Relaxed point defects in MgGaAlO4 (P4122)

Each is one defect in a periodic cell, named by the atoms that it adds and removes. Nearby atoms may have rearranged, and its site needn't be the most stable one. Unless it was free, the lattice is the bulk crystal's, which may come from another functional.

Al in place of one O atom (Al17Ga16Mg16O63, charge +2, atomic moments summing to 0.5 μB), loosely relaxed in r2SCAN:
112
Lattice="5.7693 5.7693 -8.1072 5.7693 -5.7693 -8.1072 -5.7693 5.7693 -8.1072" pbc="T T T"
Mg 4.319 5.76 -22.281
Mg 5.763 4.284 -20.281
O 4.17 5.483 -20.314
O 7.3 2.971 -20.136
Ga 4.119 6.524 -18.827
O 2.818 4.265 -18.348
O 5.881 1.52 -18.25
Al 7.212 2.876 -18.234
O 5.873 4.264 -18.219
O 2.804 1.529 -18.098
O 8.579 1.524 -18.11
O 2.618 7.23 -18.043
Ga 4.317 4.209 -17.188
O 4.268 5.903 -16.353
O 1.541 2.782 -16.33
O 7.295 2.794 -16.338
O 1.515 8.579 -16.317
O 1.539 0.104 -16.184
O 4.255 0.108 -16.215
O 7.295 0.09 -16.215
O 10.012 0.11 -16.21
Mg 0.001 1.426 -16.206
Al 2.884 1.415 -16.206
Mg 5.789 1.424 -16.186
Al 8.661 1.43 -16.203
O 1.517 5.871 -16.168
Mg -0.001 7.199 -16.205
Al 2.83 7.205 -16.19
O 4.249 2.761 -16.06
Ga 1.48 4.294 -15.226
Ga 7.234 4.297 -15.205
Ga 1.453 10.073 -15.187
O 2.985 1.516 -14.301
O 8.749 1.53 -14.296
O -0.101 4.272 -14.276
O 2.991 7.285 -14.322
Mg 4.349 -0.011 -14.171
O -0.113 1.528 -14.16
Al -1.422 2.901 -14.198
Al 4.351 2.872 -14.167
O 5.653 4.239 -14.22
Mg 4.357 5.77 -14.209
O -0.102 7.283 -14.162
Al -1.427 8.641 -14.181
O -0.114 10.001 -14.199
O 5.668 1.524 -14.137
O 2.968 4.24 -14.052
Ga 1.478 1.394 -13.237
Ga 1.484 7.278 -13.197
Ga 7.259 1.446 -13.144
Mg 0.049 4.622 -12.361
O 4.202 2.982 -12.274
O -1.403 3.143 -12.329
O -1.542 8.694 -12.293
Mg 5.756 -1.457 -12.153
Al 8.607 -1.519 -12.194
Al 2.888 -1.447 -12.155
O 7.28 -0.145 -12.165
Mg 5.8 4.331 -12.171
Al -2.865 4.352 -12.167
Al 2.961 4.42 -12.175
O -1.543 5.716 -12.161
O 1.605 5.703 -12.164
O 4.291 5.678 -12.162
O 1.51 -0.106 -12.146
O 4.228 -0.126 -12.142
O 7.281 -2.829 -12.019
O 1.36 2.9 -11.983
O 7.329 2.967 -12.033
Ga 4.344 1.448 -11.18
Al -0.274 2.53 -11.118
Ga -1.474 7.246 -11.132
O 2.805 -1.542 -10.253
O -2.958 4.225 -10.258
O 2.87 4.302 -10.269
O 0.051 4.102 -10.186
O 5.884 -4.261 -10.134
Al 7.188 -2.909 -10.119
O 5.862 -1.571 -10.108
Mg 1.51 -0.02 -10.12
Mg 7.099 -0.039 -10.107
O 5.849 1.533 -10.144
Al 7.184 2.873 -10.137
O 5.894 4.238 -10.125
Mg -4.326 5.762 -10.131
Mg 1.451 5.796 -10.13
O 2.881 1.514 -9.985
Al 1.783 2.942 -9.968
Ga 4.302 -1.488 -9.105
Ga -1.533 4.32 -9.068
Ga 4.389 4.319 -9.067
O 1.583 2.818 -8.182
O 1.524 0.124 -8.108
O 4.241 0.094 -8.124
Al 2.921 1.395 -8.065
O 4.243 -2.986 -7.977
Mg 0.047 1.472 -8.046
O -1.517 2.776 -8.006
O 4.255 2.79 -7.976
Ga 1.462 4.333 -7.048
O 2.969 1.511 -6.203
Mg 4.302 0.003 -6.113
O -0.102 1.529 -6.062
Al -1.43 2.879 -6.07
O -0.119 4.226 -6.094
O 2.963 -1.525 -5.968
O -2.804 4.233 -5.951
O 2.957 4.203 -5.965
Ga 1.468 1.441 -5.058
O -1.533 2.959 -4.177
O 1.542 -0.12 -4.063
Ga -1.447 1.468 -3.029

Al in place of one O atom (Al17Ga16Mg16O63, charge +4, atomic moments summing to 0.6 μB), loosely relaxed in r2SCAN:
112
Lattice="5.7693 5.7693 -8.1072 5.7693 -5.7693 -8.1072 -5.7693 5.7693 -8.1072" pbc="T T T"
O 4.239 3.022 -20.388
Mg 5.82 4.255 -20.305
O 4.388 5.824 -20.254
O 7.331 2.936 -20.148
O 3.006 4.476 -18.38
Ga 4.098 6.292 -18.387
O 5.879 1.546 -18.265
Al 7.247 2.842 -18.257
O 5.912 4.268 -18.242
O 8.583 1.5 -18.135
O 2.824 1.599 -18.11
O 2.668 7.314 -18.017
Ga 4.423 4.084 -17.157
O 7.307 2.801 -16.356
O 4.305 5.889 -16.427
O 4.27 0.077 -16.251
O 10.038 0.131 -16.26
O 1.57 2.824 -16.327
O 1.474 8.624 -16.311
O 7.335 0.088 -16.225
O 1.541 0.15 -16.161
Al 2.924 1.398 -16.236
Mg 5.816 1.384 -16.194
Al 8.671 1.427 -16.247
Mg 0.024 1.455 -16.206
O 1.521 5.91 -16.158
Al 2.77 7.303 -16.139
O 4.291 2.712 -16.041
Ga 1.457 4.329 -15.194
Ga 7.208 4.316 -15.234
Mg 10.072 -0.042 -14.298
O 3.07 1.505 -14.339
O 8.781 1.551 -14.332
O 2.984 7.285 -14.304
Mg 4.408 -0.027 -14.204
Al 4.391 2.868 -14.16
O -0.128 4.249 -14.225
O 5.638 4.258 -14.238
Mg 4.35 5.785 -14.199
O -0.12 7.322 -14.164
Al -1.435 8.666 -14.196
O -0.12 10.031 -14.203
O 2.982 -1.52 -14.06
O 8.739 -1.505 -14.057
O 5.711 1.526 -14.14
O -0.079 1.489 -14.004
O 2.968 4.24 -14.048
Ga 1.704 1.302 -13.231
Ga 1.456 7.218 -13.185
Ga 7.289 1.485 -13.146
O -1.553 3.056 -12.396
O 4.281 -2.785 -12.278
O 4.165 2.994 -12.283
Al 2.932 -1.479 -12.162
Al 8.623 -1.464 -12.195
Mg 5.79 -1.408 -12.154
O 7.363 -0.099 -12.15
Al -0.547 1.672 -12.241
Mg -0.027 4.406 -12.177
Mg 5.807 4.364 -12.176
Al 3.024 4.515 -12.186
O 1.548 5.61 -12.195
O -1.534 5.69 -12.15
O 4.318 5.73 -12.17
O 1.534 -0.163 -12.141
O 4.231 -0.094 -12.142
O 7.323 -2.775 -11.982
O 7.297 2.999 -12.04
O 1.07 2.532 -11.872
Ga 4.303 1.479 -11.152
Ga -1.461 7.251 -11.163
O 2.856 -1.582 -10.265
O -2.968 4.252 -10.255
O 2.831 4.269 -10.343
O 5.891 -4.237 -10.125
Al 7.162 -2.914 -10.111
O 5.921 -1.527 -10.105
Mg 1.594 -0.102 -10.107
Mg 7.103 0.035 -10.103
O 5.834 1.57 -10.141
Al 7.179 2.922 -10.14
Al 1.581 3.009 -10.094
O 0.131 4.155 -10.13
O 5.882 4.268 -10.14
Mg -4.322 5.781 -10.124
Mg 1.418 5.783 -10.148
O 2.738 1.546 -10.026
Ga 4.343 -1.448 -9.123
Ga -1.468 4.272 -9.137
Ga 4.348 4.325 -9.131
O 1.5 2.796 -8.269
O 1.495 0.14 -8.134
O 4.219 0.128 -8.141
Al 2.884 1.439 -8.098
Mg 5.738 1.467 -8.102
O 4.27 -2.967 -8.009
O -1.518 2.758 -7.987
O 4.203 2.827 -7.997
Mg 0.048 1.475 -7.944
Ga -4.306 4.334 -7.08
Ga 1.465 4.318 -7.093
Al 4.224 -2.738 -6.196
O 2.948 1.566 -6.21
Mg 4.319 0.047 -6.082
Al -1.418 2.891 -6.053
O -0.079 4.22 -6.087
O 2.922 -1.45 -5.997
O -0.105 1.532 -6.019
Ga 1.477 1.475 -5.027
Al 2.872 -1.401 -4.048
O 1.543 -0.085 -4.049
Ga -1.428 1.503 -3.023

Al in place of one O atom (Al17Ga16Mg16O63, charge -2, atomic moments summing to 0.7 μB), loosely relaxed in r2SCAN:
112
Lattice="5.7693 5.7693 -8.1072 5.7693 -5.7693 -8.1072 -5.7693 5.7693 -8.1072" pbc="T T T"
O 4.189 5.627 -20.267
Mg 5.739 4.343 -20.221
O 7.305 3.01 -20.13
Ga 4.238 7.249 -19.261
O 2.769 4.262 -18.357
O 5.979 1.6 -18.247
Al 7.225 2.917 -18.224
O 5.908 4.313 -18.184
O 8.599 1.548 -18.116
O 2.668 1.588 -18.063
O 2.623 7.278 -18.073
Ga 4.288 4.307 -17.258
O 1.459 2.841 -16.306
O 7.302 2.803 -16.336
O 1.542 8.601 -16.302
O 1.474 0.135 -16.184
O 7.29 0.128 -16.203
O 10.008 0.113 -16.2
Mg 5.76 1.439 -16.214
Al 8.621 1.397 -16.206
Al 2.809 1.523 -16.163
O 4.234 5.814 -16.195
O 1.528 5.877 -16.168
Mg 0.056 7.231 -16.184
Al 2.888 7.18 -16.216
O 4.129 0.323 -16.055
O 4.211 2.86 -16.086
Ga 7.229 4.239 -15.169
Ga 1.464 4.326 -15.177
O 8.724 1.515 -14.331
O 2.924 1.59 -14.274
O 2.954 7.305 -14.282
Mg 4.339 0.004 -14.181
Mg 10.065 -0.027 -14.167
O -0.144 1.513 -14.168
O 5.643 1.555 -14.173
Al 4.334 2.898 -14.202
O -0.094 4.211 -14.211
O 5.64 4.27 -14.221
Mg -1.394 5.74 -14.203
Mg 4.283 5.779 -14.151
O -0.096 7.304 -14.155
O -0.095 10.01 -14.164
O 2.959 -1.518 -14.056
O 2.975 4.266 -14.06
Al -1.429 8.653 -14.116
Ga 1.426 1.439 -13.191
Ga 7.224 1.425 -13.204
Ga 1.457 7.26 -13.145
O -1.612 3.016 -12.406
O 4.224 -2.782 -12.275
O 4.276 2.993 -12.313
O -1.544 5.614 -12.287
Al 8.647 -1.453 -12.166
Al 2.879 -1.417 -12.162
Mg 5.772 -1.44 -12.204
O 4.237 -0.104 -12.155
O 7.272 -0.118 -12.173
Mg 0.008 4.288 -12.182
Mg 5.775 4.343 -12.171
Al 2.918 4.369 -12.193
O 1.551 5.661 -12.187
O 4.249 5.675 -12.157
O -1.521 8.67 -12.207
O 1.52 -0.082 -12.116
O 1.649 2.915 -12.086
O 7.229 2.936 -12.107
O 7.283 -2.786 -12.022
Ga 4.412 1.477 -11.215
Ga -1.45 7.071 -11.05
O -3.244 4.291 -10.403
O 0.528 4.101 -10.263
O 2.983 4.267 -10.295
O 2.814 -1.501 -10.244
Al 1.818 2.885 -10.245
O 5.826 -4.205 -10.137
Al 7.171 -2.862 -10.123
O 5.862 -1.52 -10.137
Mg 1.485 0.045 -10.071
Mg 7.169 0.003 -10.131
O 5.868 1.54 -10.123
Al 7.171 2.895 -10.145
O 5.822 4.235 -10.119
Mg 1.484 5.781 -10.124
O 3.01 1.529 -9.97
O 0.68 1.755 -9.51
Al -0.659 2.982 -9.504
Ga -1.653 5.074 -9.516
Ga 4.319 -1.484 -9.114
Ga 4.349 4.303 -9.039
Mg 5.736 -4.327 -8.092
O 4.34 0.083 -8.105
Al 3.016 1.353 -8.078
O 4.226 -2.979 -7.984
O 1.677 0.044 -8.018
O -1.405 2.545 -7.912
O 4.277 2.776 -7.938
Mg 0.099 1.156 -7.817
Ga 1.469 4.067 -7.277
Ga -4.301 4.33 -7.086
O 3.006 1.507 -6.209
Al 4.307 -2.886 -6.094
Al -1.408 2.895 -6.087
O -0.136 4.238 -6.087
O 2.956 -1.522 -6.016
O -0.107 1.491 -5.931
O 2.996 4.206 -5.914
Ga 1.52 1.495 -5.045
Al 2.84 -1.435 -4.116
O 1.494 -0.088 -4.124
Ga -1.474 1.478 -3.059
Mg 1.331 0.037 -2.053

Al in place of one Mg atom (Al41Ga40Mg39O160, charge +1), relaxed in r2SCAN:
280
Lattice="5.7693 11.5385 -8.1072 5.7693 11.5385 8.1072 11.5385 -5.7693 -8.1072" pbc="T T T"
O 17.229 7.293 -14.296
Mg 15.869 5.763 -14.177
O 15.778 2.972 -12.286
O 15.797 8.719 -12.3
Al 14.423 4.337 -12.161
O 13.073 5.66 -12.183
O 15.786 5.667 -12.155
Mg 17.306 10.108 -12.154
O 13.075 8.737 -12.044
Ga 15.843 7.228 -11.135
O 14.338 4.242 -10.261
O 14.341 10.004 -10.264
O 11.648 1.526 -10.151
O 11.649 7.299 -10.154
O 17.418 7.295 -10.151
Mg 12.973 0.005 -10.138
Al 12.969 2.884 -10.134
O 11.648 4.237 -10.119
Mg 12.971 5.766 -10.133
Al 12.972 8.649 -10.134
Al 18.736 8.65 -10.134
O 11.652 10.005 -10.119
O 17.416 10.004 -10.119
Mg 18.74 11.537 -10.135
O 14.336 1.525 -10.011
O 14.336 7.293 -10.011
O 20.107 13.067 -10.011
Ga 10.071 4.302 -9.122
Ga 15.843 4.303 -9.119
Ga 10.081 10.061 -9.125
Ga 15.843 10.072 -9.119
O 13.067 2.793 -8.23
O 7.294 8.582 -8.23
O 13.067 8.564 -8.23
O 18.834 14.332 -8.229
Al 11.538 -4.331 -8.107
O 10.012 0.097 -8.121
O 13.067 0.096 -8.093
Mg 11.539 1.435 -8.107
Al 14.425 1.431 -8.107
O 10.007 5.877 -8.125
O 13.071 5.876 -8.089
O 15.778 5.878 -8.124
Al 8.654 7.197 -8.107
Mg 11.54 7.196 -8.107
Al 14.423 7.196 -8.105
Mg 17.308 7.2 -8.107
O 9.969 11.639 -8.127
O 13.061 11.642 -8.091
O 15.773 11.644 -8.123
O 18.836 11.646 -8.091
O 7.191 11.712 -8.077
Mg 11.53 12.964 -8.111
Al 14.418 12.964 -8.107
Mg 17.303 12.966 -8.109
Al 20.19 12.966 -8.108
O 10.012 2.792 -7.984
O 15.781 2.796 -7.983
O 10.012 8.563 -7.986
O 15.78 8.564 -7.983
O 15.776 14.333 -7.984
O 21.55 14.351 -7.984
Ga 12.993 -1.456 -7.08
Ga 7.232 4.304 -7.093
Ga 13.003 4.302 -7.092
Ga 7.218 10.071 -7.088
Ga 13.007 10.07 -7.092
Ga 18.77 10.073 -7.096
Ga 18.768 15.832 -7.092
O 8.743 1.524 -6.205
O 14.509 1.526 -6.203
O 8.74 7.299 -6.205
O 14.513 7.294 -6.2
O 8.733 13.059 -6.215
O 14.507 13.061 -6.204
O 20.279 13.068 -6.204
Al 10.105 -2.878 -6.077
O 11.422 -1.539 -6.095
Mg 10.105 0.005 -6.075
O 11.431 1.527 -6.063
Al 10.109 2.884 -6.08
O 11.431 4.237 -6.094
Mg 10.105 5.767 -6.08
Mg 15.876 5.766 -6.082
O 5.657 7.303 -6.063
O 11.429 7.298 -6.062
O 17.198 7.296 -6.063
Al 15.88 8.649 -6.08
Al 4.336 8.65 -6.077
Al 10.109 8.651 -6.084
O 5.652 10.017 -6.098
O 11.427 10.008 -6.101
O 17.198 10.005 -6.095
Mg 10.108 11.534 -6.079
Mg 15.873 11.536 -6.08
O 11.422 13.066 -6.071
O 17.196 13.067 -6.063
Al 10.108 14.421 -6.082
Al 15.874 14.421 -6.081
O 11.423 15.772 -6.105
O 17.198 15.777 -6.1
Mg 15.874 17.305 -6.082
O 8.751 -1.539 -5.975
O 8.74 4.239 -5.957
O 14.512 4.242 -5.952
O 8.73 10.02 -5.97
O 14.514 10.003 -5.951
O 14.508 15.778 -5.959
O 20.284 15.787 -5.965
Ga 7.236 1.464 -5.069
Ga 13.004 1.47 -5.063
Ga 7.234 7.23 -5.067
Ga 13.002 7.231 -5.069
Ga 7.243 12.999 -5.075
Ga 13.001 12.999 -5.069
Ga 18.77 13.001 -5.067
Ga 18.778 18.77 -5.071
O 4.233 2.969 -4.171
O 10.011 2.969 -4.176
O 15.782 2.972 -4.174
O 10.008 8.743 -4.182
O 15.792 8.731 -4.161
O 10.004 14.506 -4.184
O 15.779 14.509 -4.179
Mg 5.77 -1.436 -4.054
Al 8.656 -1.436 -4.057
O 7.302 -0.117 -4.078
O 13.067 -0.113 -4.076
Mg 5.77 4.333 -4.053
Al 8.653 4.336 -4.053
Mg 11.54 4.336 -4.051
O 7.299 5.658 -4.071
O 13.077 5.66 -4.065
Al 8.65 10.107 -4.056
Mg 11.538 10.103 -4.054
Al 14.425 10.106 -4.053
Mg 17.309 10.108 -4.059
O 7.286 11.433 -4.083
O 13.069 11.424 -4.07
O 18.839 11.422 -4.069
Al 8.652 15.875 -4.056
Mg 11.538 15.872 -4.056
Al 14.422 15.875 -4.056
Mg 17.306 15.873 -4.055
O 13.067 17.197 -4.071
O 10.006 -0.116 -4.038
Al 14.428 4.338 -4.05
O 4.235 5.654 -4.031
O 10.01 5.659 -4.035
O 15.792 5.664 -4.024
Mg 5.766 10.097 -4.048
O 10.002 11.428 -4.041
O 15.778 11.424 -4.031
O 10.005 17.194 -4.041
O 15.777 17.197 -4.039
O 7.295 2.967 -3.929
O 13.072 2.975 -3.922
O 7.296 8.742 -3.934
O 13.072 8.737 -3.926
O 7.284 14.501 -3.946
O 13.063 14.506 -3.933
O 18.837 14.509 -3.933
Ga 4.3 1.462 -3.038
Ga 10.072 1.463 -3.04
Ga 4.306 7.232 -3.039
Ga 10.075 7.233 -3.04
Ga 15.835 7.23 -3.032
Ga 10.074 13.002 -3.04
Ga 15.842 13.006 -3.042
Ga 10.075 18.767 -3.042
Ga 15.842 18.768 -3.04
O 8.567 10.014 -2.155
O 8.562 15.774 -2.156
O 14.334 15.778 -2.152
O 2.788 4.231 -2.133
O 8.566 4.238 -2.149
O 14.349 4.252 -2.136
O 14.343 10.005 -2.142
Mg 7.205 -0.004 -2.03
O 5.871 1.524 -2.041
O 11.648 1.528 -2.046
Al 7.199 2.881 -2.027
Al 12.969 2.883 -2.023
O 5.878 4.236 -2.009
O 11.653 4.24 -2.004
Mg 7.205 5.768 -2.027
Mg 12.97 5.767 -2.028
O 5.881 7.298 -2.045
O 11.655 7.299 -2.039
Al 7.201 8.653 -2.026
Al 12.969 8.654 -2.027
Al 18.742 8.661 -2.03
O 5.878 10.007 -2.011
O 11.653 10.005 -2.007
O 17.424 9.999 -2.011
Mg 7.201 11.536 -2.026
Mg 12.971 11.54 -2.027
O 11.647 13.066 -2.046
Al 12.967 14.422 -2.028
O 11.644 15.776 -2.012
Mg 12.969 17.305 -2.027
O 11.648 18.843 -2.043
Al 12.972 20.188 -2.029
O 2.777 1.529 -1.889
O 8.563 1.523 -1.905
O 8.569 7.297 -1.905
O 14.344 7.292 -1.892
O 17.389 7.292 -1.919
O 8.564 13.064 -1.908
O 14.337 13.063 -1.902
O 14.334 18.837 -1.902
Ga 4.313 4.312 -1.013
Ga 10.071 4.301 -1.014
Ga 15.86 4.302 -1.019
Ga 10.074 10.074 -1.015
Ga 15.853 10.084 -1.027
Ga 10.072 15.841 -1.014
O 1.429 2.742 -0.097
O 7.289 2.791 -0.124
O 7.302 8.567 -0.124
O 13.098 8.569 -0.118
O 7.296 14.334 -0.125
O 13.065 14.336 -0.123
Al 2.886 1.432 0.002
O 4.24 5.879 -0.016
O 7.304 5.876 0.016
O 10.017 5.878 -0.019
O 13.109 5.873 0.019
O 15.886 5.942 -0.031
Mg 5.774 7.203 0.001
Al 8.659 7.199 -0.002
Mg 11.547 7.2 0.002
Al 14.424 7.203 -0.002
O 7.3 11.647 0.017
O 10.009 11.648 -0.018
O 13.069 11.649 0.016
Al 8.654 12.968 -0.002
Mg 11.537 12.974 0
Al 14.422 12.971 0
O 10.006 17.419 -0.018
O 13.067 17.42 0.019
Mg 11.537 18.74 0.001
O 4.211 2.797 0.117
O 15.879 8.514 0.097
O 10.019 8.567 0.122
O 10.008 14.336 0.123
Ga 7.235 4.3 1.01
Ga 7.235 10.072 1.012
Ga 12.997 10.084 1.014
O 8.746 7.296 1.903
O 14.532 7.298 1.889
O 8.741 13.063 1.904
Mg 4.337 5.769 2.026
O 5.661 7.299 2.046
O 11.438 7.298 2.039
Al 4.341 8.653 2.027
Al 10.109 8.653 2.026
O 5.662 10.008 2.011
O 11.43 10.009 2.011
Mg 10.104 11.538 2.026
O 11.428 13.068 2.046
Al 10.106 14.421 2.026
O 11.425 15.775 2.012
Mg 10.102 17.305 2.028
O 2.964 4.234 2.141
O 8.741 10.012 2.153
O 8.734 15.775 2.156
Ga 7.237 7.231 3.038
Ga 7.235 12.996 3.028
O 10.012 8.739 3.931
Mg 5.774 10.097 4.047
O 7.293 11.435 4.047
Al 8.656 10.106 4.053
O 10.005 11.429 4.076
Al 8.651 15.873 4.056
O 7.302 8.741 4.179
O 7.28 14.489 4.193
O 8.564 10.017 5.965
O 5.888 10.017 6.097
Mg 7.209 11.531 6.069

Mg in place of one Al atom (Al39Ga40Mg41O160, charge -1), relaxed in r2SCAN:
280
Lattice="5.7693 11.5385 -8.1072 5.7693 11.5385 8.1072 11.5385 -5.7693 -8.1072" pbc="T T T"
Mg 15.886 5.77 -14.188
O 17.201 7.304 -14.156
O 15.774 2.968 -12.278
O 15.781 8.745 -12.279
Al 14.423 4.342 -12.161
O 13.066 5.661 -12.177
Mg 17.31 10.11 -12.156
O 15.776 5.661 -12.14
O 13.071 8.737 -12.042
Ga 15.848 7.237 -11.149
O 14.334 4.247 -10.257
O 14.336 10.012 -10.257
O 11.648 1.535 -10.152
O 11.648 7.295 -10.153
Mg 12.974 0 -10.134
Al 12.969 2.887 -10.134
O 11.647 4.241 -10.119
Mg 12.972 5.771 -10.133
O 17.417 7.302 -10.146
Al 12.968 8.653 -10.138
Al 18.739 8.658 -10.131
O 11.656 9.993 -10.135
O 17.417 10.015 -10.108
Mg 18.742 11.545 -10.13
O 14.335 1.535 -10.012
O 14.337 7.299 -10.012
O 20.108 13.074 -10.009
Ga 10.073 4.302 -9.122
Ga 15.84 4.309 -9.119
Ga 10.088 10.063 -9.116
Ga 15.839 10.081 -9.118
O 13.065 2.806 -8.231
O 7.298 8.547 -8.232
O 13.061 8.571 -8.23
O 18.837 14.342 -8.229
Mg 11.557 -4.333 -8.104
O 10.013 0.107 -8.124
O 13.068 0.125 -8.089
Mg 11.541 1.434 -8.107
Al 14.422 1.433 -8.107
O 10.01 5.871 -8.122
O 13.068 5.882 -8.09
O 15.776 5.885 -8.123
Al 8.654 7.195 -8.106
Mg 11.536 7.2 -8.107
Al 14.42 7.206 -8.107
Mg 17.308 7.206 -8.103
O 7.202 11.572 -8.108
O 10.106 11.572 -8.106
O 13.077 11.654 -8.094
O 15.781 11.657 -8.127
O 18.839 11.655 -8.088
Mg 11.52 12.973 -8.11
Al 14.42 12.974 -8.109
Mg 17.309 12.978 -8.107
Al 20.197 12.975 -8.108
O 10.013 2.796 -7.983
O 15.777 2.805 -7.983
O 10.011 8.547 -7.982
O 15.777 8.571 -7.985
O 15.782 14.34 -7.986
O 21.555 14.341 -7.984
Ga 12.998 -1.464 -7.104
Ga 7.236 4.298 -7.095
Ga 13.002 4.308 -7.092
Ga 7.22 10.063 -7.098
Ga 12.986 10.086 -7.096
Ga 18.772 10.079 -7.093
Ga 18.774 15.849 -7.093
O 8.742 1.525 -6.202
O 14.509 1.535 -6.201
O 8.739 7.289 -6.201
O 14.507 7.3 -6.204
O 14.511 13.07 -6.203
O 20.28 13.072 -6.205
Al 10.118 -2.883 -6.079
O 11.427 -1.521 -6.084
Mg 10.109 0 -6.078
O 11.43 1.533 -6.061
Al 10.109 2.883 -6.079
O 11.429 4.239 -6.094
Mg 10.103 5.767 -6.078
Mg 15.875 5.775 -6.079
O 5.659 7.297 -6.064
O 11.426 7.293 -6.062
O 17.2 7.305 -6.061
Al 4.339 8.655 -6.076
Al 10.103 8.654 -6.079
Al 15.874 8.659 -6.082
O 5.652 9.995 -6.079
O 11.43 9.995 -6.079
O 17.191 10.017 -6.108
Mg 10.095 11.539 -6.091
Mg 15.869 11.544 -6.086
O 8.777 13.075 -6.093
O 11.437 13.07 -6.053
O 17.197 13.074 -6.065
Al 10.1 14.424 -6.077
Al 15.874 14.426 -6.082
O 11.437 15.795 -6.064
O 17.197 15.78 -6.099
O 8.744 -1.526 -5.954
O 8.742 4.238 -5.957
O 14.508 4.248 -5.955
O 8.732 9.998 -5.951
O 14.503 10.015 -5.963
O 14.506 15.78 -5.96
O 20.278 15.783 -5.955
Ga 7.233 1.462 -5.065
Ga 13.004 1.465 -5.064
Ga 7.233 7.235 -5.067
Ga 12.998 7.238 -5.069
Ga 7.251 13.008 -5.06
Ga 13.001 13.004 -5.066
Ga 18.772 13.011 -5.069
Ga 18.774 18.771 -5.072
O 4.247 2.98 -4.193
O 10.013 2.973 -4.176
O 15.778 2.977 -4.178
O 10.008 8.735 -4.171
O 15.775 8.746 -4.183
O 10.021 14.533 -4.153
O 15.782 14.511 -4.177
Mg 5.772 -1.438 -4.059
Al 8.656 -1.43 -4.052
O 7.3 -0.113 -4.072
O 13.067 -0.102 -4.06
Mg 5.77 4.337 -4.057
Al 8.652 4.337 -4.053
Mg 11.54 4.338 -4.051
Al 14.425 4.344 -4.05
O 7.301 5.66 -4.073
O 13.068 5.664 -4.069
Al 8.65 10.109 -4.054
Mg 11.536 10.103 -4.05
Al 14.422 10.11 -4.055
Mg 17.307 10.116 -4.064
O 7.291 11.423 -4.06
O 13.069 11.428 -4.068
O 18.84 11.44 -4.077
Al 8.655 15.881 -4.051
Al 14.423 15.875 -4.055
Mg 17.307 15.877 -4.055
O 13.075 17.198 -4.064
O 10.009 -0.106 -4.033
O 4.243 5.662 -4.046
O 10.008 5.657 -4.034
O 15.775 5.664 -4.039
Mg 5.766 10.103 -4.049
O 10.011 11.417 -4.024
O 15.772 11.435 -4.046
Mg 11.539 15.881 -4.044
O 10.008 17.208 -4.03
O 15.778 17.198 -4.039
O 7.299 2.972 -3.935
O 13.067 2.976 -3.929
O 7.293 8.737 -3.924
O 13.066 8.74 -3.928
O 7.292 14.521 -3.915
O 13.072 14.51 -3.925
O 18.833 14.517 -3.931
Ga 10.072 13.005 -3.053
Ga 4.29 1.468 -3.048
Ga 10.073 1.468 -3.037
Ga 4.303 7.226 -3.039
Ga 10.07 7.231 -3.037
Ga 15.847 7.24 -3.04
Ga 15.845 13.002 -3.042
Ga 10.079 18.779 -3.038
Ga 15.841 18.772 -3.041
O 8.566 4.242 -2.152
O 2.808 4.259 -2.16
O 5.878 1.532 -2.058
O 14.342 4.247 -2.146
O 17.412 7.303 -2.054
O 8.563 10.007 -2.145
O 14.341 10.011 -2.149
O 8.565 15.788 -2.141
O 14.339 15.777 -2.15
Mg 7.192 0 -2.026
O 2.763 1.538 -2.015
O 11.65 1.537 -2.043
Al 7.19 2.885 -2.028
Al 12.973 2.891 -2.026
O 5.881 4.245 -2.022
O 11.648 4.243 -2.008
Mg 7.198 5.767 -2.027
Mg 12.974 5.772 -2.025
O 5.877 7.298 -2.042
O 11.647 7.299 -2.043
Al 7.197 8.652 -2.023
Al 12.973 8.654 -2.025
Al 18.747 8.657 -2.03
O 5.877 10.009 -2.005
O 11.652 10.007 -2.006
O 17.408 10.027 -2.043
Mg 7.202 11.54 -2.026
Mg 12.974 11.537 -2.027
O 11.648 13.066 -2.046
Al 12.97 14.419 -2.026
O 11.655 15.778 -2.002
Mg 12.976 17.306 -2.024
O 11.653 18.833 -2.043
Al 12.974 20.193 -2.028
O 8.565 1.529 -1.906
O 8.563 7.293 -1.901
O 14.335 7.299 -1.905
O 8.568 13.068 -1.903
O 14.34 13.064 -1.903
O 14.339 18.828 -1.904
Ga 4.31 4.302 -1.002
Ga 10.069 4.306 -1.016
Ga 15.861 4.317 -1.011
Ga 10.074 10.074 -1.017
Ga 15.861 10.068 -1.017
Ga 10.076 15.841 -1.015
O 1.445 2.867 -0.156
O 7.302 2.798 -0.127
O 7.294 8.566 -0.12
O 13.065 8.566 -0.121
O 7.297 14.338 -0.121
O 13.07 14.33 -0.123
Mg 2.885 1.426 0
O 4.238 5.893 -0.018
O 7.295 5.875 0.019
O 10.007 5.879 -0.018
O 13.065 5.883 0.018
O 15.77 5.885 -0.013
Mg 5.765 7.203 0.002
Al 8.649 7.196 0.001
Mg 11.537 7.203 -0.001
Al 14.427 7.203 0.001
O 7.299 11.649 0.019
O 10.009 11.647 -0.018
O 13.072 11.646 0.017
Al 8.655 12.97 0
Mg 11.54 12.969 -0.003
Al 14.428 12.964 0.001
O 10.01 17.419 -0.02
O 13.071 17.409 0.017
Mg 11.541 18.738 0
O 10.009 8.565 0.12
O 15.775 8.568 0.127
O 10.014 14.334 0.122
O 4.326 2.865 0.156
Ga 7.214 4.297 1.017
Ga 7.233 10.075 1.017
Ga 13.012 10.073 1.015
O 8.739 7.293 1.903
O 14.513 7.297 1.906
O 8.742 13.066 1.903
Mg 4.332 5.768 2.028
Mg 10.101 5.767 2.025
O 5.657 7.303 2.045
O 11.428 7.296 2.042
Al 4.336 8.657 2.028
Al 10.108 8.651 2.023
O 5.656 10.012 2.007
O 11.432 10.005 2.004
Mg 10.107 11.536 2.026
O 11.432 13.067 2.04
Al 10.109 14.424 2.024
O 11.431 15.779 2.003
Mg 10.106 17.309 2.022
O 8.744 10.007 2.146
O 8.744 15.786 2.141
O 2.961 4.258 2.16
Ga 7.231 7.228 3.04
Ga 7.239 13.008 3.053
O 10.014 8.735 3.924
O 7.298 11.419 4.024
Mg 5.772 10.106 4.051
Al 8.657 10.108 4.054
O 10.017 11.421 4.06
Al 8.654 15.88 4.051
O 7.299 8.735 4.171
O 7.287 14.535 4.154
O 8.576 9.998 5.951
O 5.877 9.996 6.079
Mg 7.213 11.541 6.091
